Computed properties of KNa2Hg3SbP (R3m)

This crystal was modelled from KNa2Au3As2 (R-3m; itself a constructed crystal) by replacing 50% of the As by Sb in an ordered pattern, then replacing As by P, then replacing Au by Hg.

Our DFT code relaxed the cell in r2SCAN, with our DFT code's soft PAW datasets, plane waves to 500 eV, Gaussian smearing of 0.1 eV. A copy was also relaxed with PBEsol (our DFT code), the machine-learned potential PET-OMAD-S and BEEF-vdW (VASP).

Computing times, on virtual CPUs of a shared AMD EPYC server
Method | k-points | One run
r2SCAN (our DFT code) | 8×8×8 | 2.7 min on 1 CPU
PBEsol (our DFT code) | 8×8×8 | 91 s on 1 CPU
BEEF-vdW (VASP) | 8×8×8 | not given
r2SCAN+D4 (VASP) | 8×8×8 | not given
HSE06 (our DFT code) | 8×8×8 | 82 s on 16 CPUs
PET-OMAD-S | n/a | under 1 s on 1 CPU
One run is the wall time to compute the 8-atom cell from scratch, at fixed geometry with those k-points, plus any analysis of its bands, orbitals and charges, which differs between methods.

A machine-learned potential finds that this structure, once disturbed, distorts and gains at least 136 meV per atom. The formation energy's elemental references include orthorhombic P. BEEF-vdW is a GGA with nonlocal correlation for dispersion forces, fitted with surface chemistry in mind. The density of states is a broadened average over interpolated bands, and can be 20% or more from the value at the Fermi level itself.

data_KNa2Hg3SbP
_symmetry_space_group_name_H-M 'R3m'
_symmetry_Int_Tables_number 160
_cell_length_a 6.467
_cell_length_b 6.467
_cell_length_c 20.252
_cell_angle_alpha 90
_cell_angle_beta 90
_cell_angle_gamma 120
loop_
_atom_site_label
_atom_site_fract_x
_atom_site_fract_y
_atom_site_fract_z
Na1 0 0 0.4277
Na2 0 0 0.6081
K1 0 0 0.9846
Sb1 0 0 0.277
P1 0 0 0.7548
Hg1 0.2909 0.1454 0.1493

At 0 K, r2SCAN finds it unstable, with imaginary vibration at the zone centre (down to 49i cm⁻¹).

Property | r2SCAN | PBEsol | PET-OMAD-S | BEEF-vdW
Formation energy (eV/atom) | −0.104 | −0.078 | −0.105 | 0.041
Volume per atom (Å³) | 30.56 | 29.04 | 27.08 | 32.26
Density of states at E_F (states/eV per atom) | 0.37 | 0.41 | n/a | 0.54
Highest phonon at Γ (cm⁻¹) | 266 | 268 | 252 | n/a

It has no band gap in r2SCAN. It has none in HSE06 either.